Relaxed structures: F-43m AgI(111)B on R-3c Al2O3(0001)

4 cells of AgI(111)B on 4 of Al2O3(0001), with [1-10] along [1-210]; the film is strained by +3.1% and +3.1% in the plane and −3.7% along its normal. The learned potential PET-MAD placed the film on the substrate, for up to three pairs of terminations. DFT then relaxed up to 6 Å on each side of the interface, with the rest of the substrate held and the rest of the film rigid, and the same atoms of each slab alone.

The interface (24 Ag, 64 Al, 24 I and 96 O atoms), relaxed in r2SCAN+rVV10:
208
Lattice="9.4981 0 0 -4.7491 8.2256 0 0 0 50.4" pbc="T T F"
Al 0.001 2.742 6.973
Al 4.75 2.742 6.973
Al -2.374 6.855 6.973
Al 2.375 6.855 6.973
O 3.249 0.062 7.166
O 7.999 0.062 7.166
O 0.804 1.268 7.166
O 5.553 1.268 7.166
O 3.071 2.781 7.165
O 7.82 2.781 7.165
O 0.875 4.175 7.166
O 5.624 4.175 7.166
O -1.571 5.381 7.166
O 3.178 5.381 7.166
O 0.697 6.894 7.165
O 5.446 6.894 7.165
Al 2.375 1.37 8.049
Al 7.124 1.37 8.049
Al 0 5.483 8.049
Al 4.749 5.483 8.049
Al 0 0 8.312
Al 4.749 0 8.312
Al -2.374 4.112 8.312
Al 2.375 4.112 8.312
O 1.637 0.089 9.313
O 6.386 0.089 9.313
O 3.853 1.371 9.314
O 8.602 1.371 9.314
O 1.634 2.649 9.312
O 6.383 2.649 9.312
O -0.737 4.202 9.313
O 4.012 4.202 9.313
O 1.478 5.484 9.314
O 6.227 5.484 9.314
O -0.74 6.762 9.312
O 4.009 6.762 9.312
Al 0 2.741 10.187
Al 4.749 2.741 10.187
Al -2.375 6.854 10.187
Al 2.375 6.854 10.187
Al 2.374 1.371 10.644
Al 7.123 1.371 10.644
Al 0 5.484 10.644
Al 4.749 5.484 10.644
O 0.727 1.482 11.49
O 5.476 1.482 11.49
O -1.454 2.742 11.49
O 3.295 2.742 11.49
O 0.727 4.001 11.49
O 5.476 4.001 11.49
O -1.647 5.595 11.49
O 3.102 5.595 11.49
O -3.829 6.855 11.49
O 0.92 6.855 11.49
O -1.647 8.114 11.49
O 3.102 8.114 11.49
Al 0 0 12.328
Al 4.749 0 12.328
Al -2.375 4.113 12.328
Al 2.375 4.113 12.328
Al 0 2.742 12.811
Al 4.749 2.742 12.811
Al -2.375 6.855 12.811
Al 2.374 6.855 12.811
O 1.454 0 13.649
O 6.203 0 13.649
O -0.727 1.26 13.649
O 4.022 1.26 13.649
O 1.647 2.853 13.649
O 6.396 2.853 13.649
O -0.92 4.113 13.649
O 3.829 4.113 13.649
O -3.102 5.372 13.649
O 1.647 5.372 13.649
O -0.727 6.966 13.649
O 4.022 6.966 13.649
Al 2.374 1.371 14.487
Al 7.124 1.371 14.487
Al 0 5.484 14.487
Al 4.749 5.484 14.487
Al 0 0 14.969
Al 4.749 0 14.969
Al -2.375 4.113 14.969
Al 2.375 4.113 14.969
O 3.102 0.111 15.807
O 7.851 0.111 15.807
O 0.92 1.371 15.807
O 5.669 1.371 15.807
O 3.102 2.631 15.807
O 7.851 2.631 15.807
O 0.727 4.224 15.807
O 5.476 4.224 15.807
O -1.454 5.484 15.807
O 3.295 5.484 15.807
O 0.727 6.743 15.807
O 5.476 6.743 15.807
Al 0 2.742 16.645
Al 4.749 2.742 16.645
Al -2.375 6.855 16.645
Al 2.374 6.855 16.645
Al 2.374 1.371 17.128
Al 7.124 1.371 17.128
Al 0 5.484 17.128
Al 4.749 5.484 17.128
O -0.727 1.482 17.966
O 4.022 1.482 17.966
O 1.454 2.742 17.966
O 6.203 2.742 17.966
O -0.727 4.001 17.966
O 4.022 4.001 17.966
O -3.102 5.595 17.966
O 1.647 5.595 17.966
O -0.92 6.855 17.966
O 3.829 6.855 17.966
O -3.102 8.114 17.966
O 1.647 8.114 17.966
Al -2.374 4.116 18.804
Al 2.376 4.114 18.807
Al -4.747 8.223 18.806
Al -0.003 8.223 18.805
Al 0.004 2.743 19.272
Al 4.745 2.744 19.271
Al -2.375 6.854 19.282
Al 2.374 6.85 19.277
O 3.278 0.006 20.137
O 8.028 0.007 20.134
O 5.491 1.274 20.139
O 3.113 2.832 20.142
O 7.856 2.832 20.14
O 0.896 4.114 20.145
O -1.634 5.382 20.135
O 3.114 5.388 20.137
O 5.478 6.949 20.137
O 0.737 6.951 20.147
O 0.733 1.28 20.155
O 5.649 4.106 20.152
Al 2.379 1.361 21.143
Al 7.124 1.364 21.059
Al -0.006 5.487 21.145
Al 4.75 5.493 21.143
Al -2.376 4.125 21.4
Al 2.375 4.119 21.393
Al -4.742 8.218 21.406
Al -0.005 8.215 21.402
O 1.571 0.094 22.296
O 6.343 0.087 22.29
O 3.89 1.302 22.291
O 8.621 1.332 22.297
O 1.704 2.701 22.29
O 6.41 2.689 22.3
O -0.815 4.206 22.296
O 3.935 4.237 22.292
O 1.491 5.41 22.295
O 6.252 5.426 22.284
O -0.705 6.816 22.291
O 4.041 6.827 22.293
Al 0.036 2.763 22.556
Al 4.713 2.76 22.553
Al 2.375 6.815 22.633
Al -2.376 6.852 22.635
Ag 7.118 1.391 24.188
I 0.139 2.725 25.44
I -2.368 6.686 25.424
I 4.657 2.716 25.45
I 2.387 7.025 25.488
Ag 0.115 5.503 25.964
Ag 4.648 5.494 25.977
Ag 2.39 1.146 26.11
Ag 7.155 2.57 26.725
I 0.01 5.209 28.908
I 4.761 5.21 28.915
I 2.385 1.094 28.977
I 7.135 1.072 29.063
Ag 2.383 3.831 29.701
Ag 7.132 3.831 29.701
Ag 0.008 7.944 29.701
Ag 4.758 7.944 29.701
I 2.383 3.831 32.548
I 7.132 3.831 32.548
I 0.009 7.944 32.548
I 4.758 7.944 32.548
Ag 0.008 2.46 33.32
Ag 4.758 2.46 33.32
Ag -2.366 6.573 33.32
Ag 2.383 6.573 33.32
I 0.009 2.46 36.167
I 4.758 2.46 36.167
I -2.366 6.573 36.167
I 2.383 6.573 36.167
Ag 2.383 1.089 36.939
Ag 7.132 1.089 36.939
Ag 0.008 5.202 36.939
Ag 4.758 5.202 36.939
I 2.383 1.089 39.786
I 7.132 1.089 39.786
I 0.009 5.202 39.786
I 4.758 5.202 39.786
Ag 2.408 3.72 40.839
Ag 7.138 3.71 40.764
Ag 4.757 7.831 40.792
Ag -0.005 7.851 40.765
Ag 0.053 3.387 42.731
Ag -2.383 7.668 42.738
Ag 4.608 3.308 42.885
I 4.855 0.59 43.408
I -0.094 0.668 43.39
I -2.42 4.827 43.37
I 2.353 4.89 43.408

The strained slab of F-43m AgI(111)B alone (24 Ag and 24 I atoms), relaxed in r2SCAN+rVV10:
48
Lattice="9.4981 0 0 -4.7491 8.2256 0 0 0 32" pbc="T T F"
I -2.51 6.564 6.858
I 4.569 2.458 7.033
I -0.131 2.466 7.067
I 2.255 6.581 7.117
Ag 2.201 0.969 7.81
Ag 4.706 5.232 7.784
Ag -0.221 5.26 7.771
Ag 6.944 1.141 7.891
Ag 2.237 3.82 8.386
I 2.377 1.017 10.693
I 7.123 1.022 10.739
I -0.002 5.133 10.687
I 4.756 5.135 10.686
Ag 2.378 3.761 11.435
Ag 7.127 3.761 11.435
Ag 0.003 7.874 11.435
Ag 4.753 7.874 11.435
I 2.378 3.761 14.282
I 7.127 3.761 14.282
I 0.004 7.874 14.282
I 4.753 7.874 14.282
Ag 0.003 2.39 15.054
Ag 4.753 2.39 15.054
Ag -2.371 6.503 15.054
Ag 2.378 6.503 15.054
I 0.004 2.39 17.901
I 4.753 2.39 17.901
I -2.371 6.503 17.901
I 2.378 6.503 17.901
Ag 2.378 1.019 18.673
Ag 7.127 1.019 18.673
Ag 0.003 5.132 18.673
Ag 4.753 5.132 18.673
I 2.378 1.019 21.52
I 7.127 1.019 21.52
I 0.004 5.132 21.52
I 4.753 5.132 21.52
Ag 7.133 3.64 22.497
Ag -0.01 7.781 22.498
Ag 4.752 7.761 22.526
Ag 2.403 3.65 22.573
Ag 0.048 3.317 24.465
Ag -2.389 7.598 24.472
Ag 4.603 3.238 24.619
I 4.85 0.519 25.142
I -0.099 0.598 25.124
I -2.425 4.757 25.104
I 2.348 4.819 25.142

The interface (24 Ag, 64 Al, 24 I and 96 O atoms), relaxed in r2SCAN+rVV10:
208
Lattice="9.4981 0 0 -4.7491 8.2256 0 0 0 53.76" pbc="T T F"
Al 0.001 2.742 6.771
Al 4.75 2.742 6.771
Al -2.374 6.855 6.771
Al 2.375 6.855 6.771
O 3.249 0.062 6.964
O 7.999 0.062 6.964
O 0.804 1.268 6.964
O 5.553 1.268 6.964
O 3.071 2.781 6.963
O 7.82 2.781 6.963
O 0.875 4.175 6.964
O 5.624 4.175 6.964
O -1.571 5.381 6.964
O 3.178 5.381 6.964
O 0.697 6.894 6.963
O 5.446 6.894 6.963
Al 2.375 1.37 7.846
Al 7.124 1.37 7.846
Al 0 5.483 7.846
Al 4.749 5.483 7.846
Al 0 0 8.11
Al 4.749 0 8.11
Al -2.374 4.112 8.11
Al 2.375 4.112 8.11
O 1.637 0.089 9.111
O 6.386 0.089 9.111
O 3.853 1.371 9.112
O 8.602 1.371 9.112
O 1.634 2.649 9.11
O 6.383 2.649 9.11
O -0.737 4.202 9.111
O 4.012 4.202 9.111
O 1.478 5.484 9.112
O 6.227 5.484 9.112
O -0.74 6.762 9.11
O 4.009 6.762 9.11
Al 0 2.741 9.985
Al 4.749 2.741 9.985
Al -2.375 6.854 9.985
Al 2.375 6.854 9.985
Al 2.374 1.371 10.442
Al 7.123 1.371 10.442
Al 0 5.484 10.442
Al 4.749 5.484 10.442
O 0.727 1.482 11.288
O 5.476 1.482 11.288
O -1.454 2.742 11.288
O 3.295 2.742 11.288
O 0.727 4.001 11.288
O 5.476 4.001 11.288
O -1.647 5.595 11.288
O 3.102 5.595 11.288
O -3.829 6.855 11.288
O 0.92 6.855 11.288
O -1.647 8.114 11.288
O 3.102 8.114 11.288
Al 0 0 12.126
Al 4.749 0 12.126
Al -2.375 4.113 12.126
Al 2.375 4.113 12.126
Al 0 2.742 12.608
Al 4.749 2.742 12.608
Al -2.375 6.855 12.608
Al 2.374 6.855 12.608
O 1.454 0 13.447
O 6.203 0 13.447
O -0.727 1.26 13.447
O 4.022 1.26 13.447
O 1.647 2.853 13.447
O 6.396 2.853 13.447
O -0.92 4.113 13.447
O 3.829 4.113 13.447
O -3.102 5.372 13.447
O 1.647 5.372 13.447
O -0.727 6.966 13.447
O 4.022 6.966 13.447
Al 2.374 1.371 14.284
Al 7.124 1.371 14.284
Al 0 5.484 14.284
Al 4.749 5.484 14.284
Al 0 0 14.767
Al 4.749 0 14.767
Al -2.375 4.113 14.767
Al 2.375 4.113 14.767
O 3.102 0.111 15.605
O 7.851 0.111 15.605
O 0.92 1.371 15.605
O 5.669 1.371 15.605
O 3.102 2.631 15.605
O 7.851 2.631 15.605
O 0.727 4.224 15.605
O 5.476 4.224 15.605
O -1.454 5.484 15.605
O 3.295 5.484 15.605
O 0.727 6.743 15.605
O 5.476 6.743 15.605
Al 0 2.742 16.443
Al 4.749 2.742 16.443
Al -2.375 6.855 16.443
Al 2.374 6.855 16.443
Al 2.374 1.371 16.926
Al 7.124 1.371 16.926
Al 0 5.484 16.926
Al 4.749 5.484 16.926
O -0.727 1.482 17.764
O 4.022 1.482 17.764
O 1.454 2.742 17.764
O 6.203 2.742 17.764
O -0.727 4.001 17.764
O 4.022 4.001 17.764
O -3.102 5.595 17.764
O 1.647 5.595 17.764
O -0.92 6.855 17.764
O 3.829 6.855 17.764
O -3.102 8.114 17.764
O 1.647 8.114 17.764
Al -0.003 0.006 18.613
Al 4.755 0 18.612
Al 2.375 4.113 18.61
Al 7.12 4.107 18.613
Al 0.002 2.744 19.074
Al 4.747 2.743 19.075
Al -2.375 6.855 19.051
Al 2.375 6.852 19.074
O 8.029 0 19.934
O 0.739 1.276 19.939
O 5.484 1.271 19.932
O -1.64 2.84 19.933
O 3.108 2.834 19.938
O 0.9 4.118 19.938
O 5.648 4.115 19.939
O 3.116 5.388 19.939
O 0.736 6.947 19.938
O -1.641 5.41 19.962
O -3.994 6.942 19.962
O -1.489 8.213 19.96
Al 7.123 1.372 20.932
Al 2.371 1.382 20.951
Al 0.012 5.481 20.951
Al 4.741 5.475 20.953
Al 4.758 0.004 21.211
Al 9.489 0.006 21.213
Al 2.376 4.113 21.204
Al 7.122 4.103 21.212
O 1.561 0.112 22.101
O 6.327 0.105 22.079
O 3.879 1.312 22.086
O 8.62 1.316 22.081
O 1.679 2.709 22.092
O 6.423 2.695 22.08
O -0.803 4.21 22.087
O 3.939 4.21 22.098
O 1.508 5.418 22.093
O 6.246 5.41 22.102
O -0.683 6.818 22.1
O 4.046 6.816 22.091
Al -2.374 6.855 22.095
Al 0.002 2.742 22.343
Al 2.371 6.855 22.346
Al 4.749 2.741 22.351
I 0.031 2.381 25.202
I 5.066 2.84 25.214
I 2.018 7.05 25.201
Ag 3.767 5.123 25.973
Ag 2.584 2.38 26.234
Ag 0.81 4.792 26.212
Ag 7.202 1.365 26.363
I 4.642 5.493 28.739
I -0.108 5.404 28.838
I 2.359 1.314 28.859
I 7.067 1.352 29.119
Ag 2.309 4.081 29.615
Ag -0.061 8.114 29.645
Ag 4.737 8.176 29.647
Ag 6.947 4.156 29.651
I 2.339 4.078 32.489
I 7.088 4.078 32.489
I -0.035 8.191 32.489
I 4.714 8.191 32.489
Ag -0.036 2.707 33.261
Ag 4.713 2.707 33.261
Ag -2.41 6.82 33.261
Ag 2.339 6.82 33.261
I -0.035 2.707 36.108
I 4.714 2.707 36.108
I -2.41 6.82 36.108
I 2.339 6.82 36.108
Ag 2.339 1.336 36.88
Ag 7.088 1.336 36.88
Ag -0.036 5.449 36.88
Ag 4.713 5.449 36.88
I 2.339 1.336 39.727
I 7.088 1.336 39.727
I -0.035 5.449 39.727
I 4.714 5.449 39.727
Ag 2.339 4.078 40.499
Ag 7.088 4.078 40.499
Ag -0.036 8.191 40.499
Ag 4.713 8.191 40.499
Ag -0.725 2.982 42.86
Ag 4.433 3.419 42.914
Ag 2.373 7.225 43.131
I 0.001 0.386 43.311
I 4.753 0.601 43.313
I -2.683 4.819 43.28
I 1.901 4.491 43.351
Ag -1.847 7.74 44.932
I -3.307 6.849 46.889

The strained slab of F-43m AgI(111)B alone (24 Ag and 24 I atoms), relaxed in r2SCAN+rVV10:
48
Lattice="9.4981 0 0 -4.7491 8.2256 0 0 0 35.84" pbc="T T F"
I -0.267 2.371 7.044
I 4.705 2.763 7.015
I 1.921 6.863 7.025
Ag 6.806 1.246 8.156
Ag 2.254 2.29 8.17
Ag 0.573 4.721 8.174
Ag 3.53 4.98 8.225
I 2.358 1.273 10.809
I -0.102 5.383 10.839
I 4.671 5.46 10.771
I 7.077 1.308 10.938
Ag 2.316 4.034 11.557
Ag 6.988 4.06 11.6
Ag -0.023 8.119 11.593
Ag 4.724 8.185 11.602
I 2.323 4.037 14.44
I 7.072 4.037 14.44
I -0.052 8.149 14.44
I 4.697 8.149 14.44
Ag -0.052 2.666 15.212
Ag 4.697 2.666 15.212
Ag -2.427 6.779 15.212
Ag 2.322 6.779 15.212
I -0.052 2.666 18.059
I 4.697 2.666 18.059
I -2.426 6.779 18.059
I 2.323 6.779 18.059
Ag 2.322 1.295 18.831
Ag 7.071 1.295 18.831
Ag -0.052 5.408 18.831
Ag 4.697 5.408 18.831
I 2.323 1.295 21.679
I 7.072 1.295 21.679
I -0.052 5.408 21.679
I 4.697 5.408 21.679
Ag 2.322 4.037 22.451
Ag 7.071 4.037 22.451
Ag -0.052 8.149 22.451
Ag 4.697 8.149 22.451
Ag -0.742 2.941 24.811
Ag 4.417 3.378 24.865
Ag 2.357 7.184 25.082
I -2.7 4.777 25.231
I -0.016 0.345 25.263
I 4.737 0.559 25.264
I 1.885 4.45 25.303
Ag -1.863 7.699 26.883
I -3.324 6.808 28.84
